Relaxed surfaces of CuZnS2 (P-4m2)

Miller indices refer to the conventional cell with roughly a = 3.7 Å, c = 10.5 Å. A slab's termination, or an adsorbate's site, needn't be the most stable one. Unless it was free, the lattice is the bulk crystal's, which may come from another functional.

A (100) slab (4 Cu, 8 S and 4 Zn atoms), relaxed in RPBE with the first 8 atoms held:
16
Lattice="3.8183 0 0 0 10.7602 0 0 0 19.8674" pbc="T T F"
S 0 5.268 5.722
S 0 10.725 5.828
Cu 1.909 0.97 6.168
Zn 1.909 6.396 6.263
S 1.909 2.573 7.729
Zn 0 3.969 7.729
S 1.909 8.187 7.729
Cu 0 9.482 7.729
S 0 0.001 9.639
Cu 1.909 1.34 9.724
S 0 5.379 9.674
Zn 1.909 6.833 9.74
Cu 0 9.161 11.146
Zn 0 3.584 11.158
S 1.909 8.22 11.636
S 1.909 2.481 11.738

A (100) slab (4 Cu, 8 S and 4 Zn atoms), relaxed in RPBE with the first 8 atoms held:
16
Lattice="3.8183 0 0 0 10.7602 0 0 0 19.8674" pbc="T T F"
S 1.909 2.455 5.701
S 1.909 8.17 5.795
Zn 0 3.565 6.257
Cu 0 9.127 6.251
S 0 0 7.729
Cu 1.909 1.278 7.729
S 0 5.38 7.729
Zn 1.909 6.791 7.729
S 1.909 2.633 9.61
S 1.909 8.21 9.647
Zn 0 4.067 9.785
Cu 0 9.575 9.773
Cu 1.909 1.057 11.192
Zn 1.909 6.473 11.154
S 0 0.077 11.62
S 0 5.351 11.748

A (100) slab with H added as an adsorbate (8 Cu, 1 H, 16 S and 8 Zn atoms), relaxed in RPBE with the first 16 atoms held:
33
Lattice="7.6366 0 0 0 10.7602 0 0 0 19.8674" pbc="T T F"
S 0 5.268 5.722
S 3.818 5.268 5.722
S 0 10.725 5.828
S 3.818 10.725 5.828
Cu 1.909 0.97 6.168
Cu 5.727 0.97 6.168
Zn 1.909 6.396 6.263
Zn 5.727 6.396 6.263
S 1.909 2.573 7.729
S 5.727 2.573 7.729
Zn 0 3.969 7.729
Zn 3.818 3.969 7.729
S 1.909 8.187 7.729
S 5.727 8.187 7.729
Cu 0 9.482 7.729
Cu 3.818 9.482 7.729
Cu 1.909 0.874 9.194
Cu 5.727 1.378 9.733
S 0.006 5.377 9.675
S 3.812 5.377 9.675
Zn 1.909 6.871 9.734
Zn 5.727 6.863 9.73
S 3.857 10.714 9.718
S 7.598 10.714 9.718
Cu 3.86 9.083 11.204
Cu 7.595 9.083 11.204
Zn 3.92 3.799 11.348
Zn 7.535 3.799 11.348
S 5.727 8.075 11.737
S 1.909 8.227 11.65
S 5.727 2.501 11.807
S 1.909 3.642 12.6
H 1.909 2.322 12.895

A (100) slab with H added as an adsorbate (8 Cu, 1 H, 16 S and 8 Zn atoms), relaxed in RPBE with the first 16 atoms held:
33
Lattice="7.6366 0 0 0 10.7602 0 0 0 19.8674" pbc="T T F"
S 1.909 2.455 5.701
S 5.727 2.455 5.701
S 1.909 8.17 5.795
S 5.727 8.17 5.795
Zn 0 3.565 6.257
Zn 3.818 3.565 6.257
Cu 0 9.127 6.251
Cu 3.818 9.127 6.251
S 0 0 7.729
S 3.818 0 7.729
Cu 1.909 1.278 7.729
Cu 5.727 1.278 7.729
S 0 5.38 7.729
S 3.818 5.38 7.729
Zn 1.909 6.791 7.729
Zn 5.727 6.791 7.729
S 1.911 2.644 9.619
S 5.726 2.644 9.619
S 1.916 8.197 9.657
S 5.72 8.197 9.657
Cu 0 9.453 9.66
Zn 0 4.06 9.778
Zn 3.818 4.064 9.767
Cu 3.818 9.58 9.783
Cu 2.052 1.078 11.21
Cu 5.584 1.078 11.21
Zn 1.916 6.454 11.158
Zn 5.72 6.454 11.158
S 0 0.155 11.546
S 3.818 10.685 11.748
S 3.818 5.335 11.755
S 0 5.354 11.753
H 0 10.135 12.655

A (100) slab with H added as an adsorbate (8 Cu, 1 H, 16 S and 8 Zn atoms), relaxed in RPBE with the first 16 atoms held:
33
Lattice="7.6366 0 0 0 10.7602 0 0 0 19.8674" pbc="T T F"
S 0 5.268 5.722
S 3.818 5.268 5.722
S 0 10.725 5.828
S 3.818 10.725 5.828
Cu 1.909 0.97 6.168
Cu 5.727 0.97 6.168
Zn 1.909 6.396 6.263
Zn 5.727 6.396 6.263
S 1.909 2.573 7.729
S 5.727 2.573 7.729
Zn 0 3.969 7.729
Zn 3.818 3.969 7.729
S 1.909 8.187 7.729
S 5.727 8.187 7.729
Cu 0 9.482 7.729
Cu 3.818 9.482 7.729
Cu 1.909 1.209 9.586
Cu 5.727 1.334 9.728
S 3.824 5.403 9.671
S 7.631 5.403 9.671
Zn 5.727 6.905 9.735
S 3.829 10.732 9.669
S 7.626 10.732 9.669
Zn 1.909 6.903 9.752
Zn 4.047 3.72 11.173
Zn 7.408 3.72 11.173
Cu 3.83 9.121 11.174
Cu 7.625 9.121 11.174
S 1.909 2.74 11.524
S 1.909 8.215 11.687
S 5.727 8.17 11.703
S 5.727 2.438 11.888
H 1.909 1.968 12.637

A (100) slab (8 Cu, 16 S and 8 Zn atoms), relaxed in RPBE with the first 16 atoms held:
32
Lattice="7.6366 0 0 0 10.7602 0 0 0 19.8674" pbc="T T F"
S 0 5.268 5.722
S 3.818 5.268 5.722
S 0 10.725 5.828
S 3.818 10.725 5.828
Cu 1.909 0.97 6.168
Cu 5.727 0.97 6.168
Zn 1.909 6.396 6.263
Zn 5.727 6.396 6.263
S 1.909 2.573 7.729
S 5.727 2.573 7.729
Zn 0 3.969 7.729
Zn 3.818 3.969 7.729
S 1.909 8.187 7.729
S 5.727 8.187 7.729
Cu 0 9.482 7.729
Cu 3.818 9.482 7.729
S 0 0.001 9.633
S 3.818 0.001 9.633
Cu 1.909 1.342 9.721
Cu 5.727 1.342 9.722
S 0 5.38 9.674
S 3.818 5.38 9.674
Zn 1.909 6.833 9.741
Zn 5.727 6.833 9.741
Cu 0 9.168 11.149
Cu 3.819 9.168 11.149
Zn 0 3.583 11.159
Zn 3.818 3.583 11.159
S 1.909 8.226 11.633
S 5.727 8.224 11.633
S 1.909 2.479 11.738
S 5.727 2.48 11.738
